KNbN2 (Fd-3m)

This crystal was modelled from RbVN2 (Fd-3m; itself a constructed crystal) by replacing Rb by K, then replacing V by Nb.

We optimised the atoms and lattice with plane-wave HSE06 in VASP, keeping the symmetry. For comparison we relaxed it with r2SCAN (VASP) and the machine-learned potential PET-MAD-S 1.6+D3(BJ).

Computing times, on virtual CPUs of a shared Intel Xeon server
Method | k-points | One run
HSE06 (VASP) | 3×3×3 | not given
r2SCAN (VASP) | 5×5×5 | not given
TPSS (Quantum ESPRESSO) | 5×5×5 | 14 min on 4 CPUs
mBEEF (VASP) | 5×5×5 | not given
DD-r2SCANH (VASP) | 3×3×3 | not given
PET-MAD-S 1.6+D3(BJ) | n/a | under 1 s on 1 CPU
One run is the wall time to compute the 8-atom cell from scratch, at fixed geometry with those k-points, plus any analysis of its bands, orbitals and charges, which differs between methods. One run of DD-r2SCANH (VASP) leaves out the run for its permittivity. Semilocal runs correct the energies, forces and stresses of HSE06 (VASP) for a coarse k-mesh, and a single run's time leaves them out.

A machine-learned potential finds that this structure, once disturbed, distorts and gains at least 98 meV per atom. The HSE06 k-mesh is coarse, which can put its gap about 0.05 eV off.

Property | HSE06 | r2SCAN | PET-MAD-S 1.6+D3(BJ)
Band gap (eV) | 2.43 | 1.94 | n/a
Formation energy (eV/atom) | −0.820 | −0.935 | −0.910
Volume per atom (Å³) | 21.33 | 21.58 | 21.47
Bulk modulus (GPa) | n/a | n/a | 98
Harmonic-mean electron mass (m_e) | n/a | 0.457 | n/a
Shear modulus (GPa) | n/a | n/a | 26

In HSE06 the gap is nearly direct; the conduction edge is mainly K s and N s. Local-orbital LDA in the program PySCF disagrees on the band gap, giving 1.26 eV.

At 0 K, PBEsol in the program GPAW finds it unstable, with imaginary vibration at the zone centre (down to 179i cm⁻¹).

The crystal is cubic (Fd-3m). Its primitive cell in JSON:
{"lattice_angstrom": [[0.0, 4.4024, 4.4024], [4.4024, 0.0, 4.4024], [4.4024, 4.4024, 0.0]], "species": ["N", "N", "N", "N", "Nb", "Nb", "K", "K"], "fractional": [[0.125, 0.125, 0.125], [0.625, 0.125, 0.125], [0.125, 0.125, 0.625], [0.125, 0.625, 0.125], [0.0, 0.0, 0.0], [0.25, 0.25, 0.25], [0.75, 0.75, 0.75], [0.5, 0.5, 0.5]]}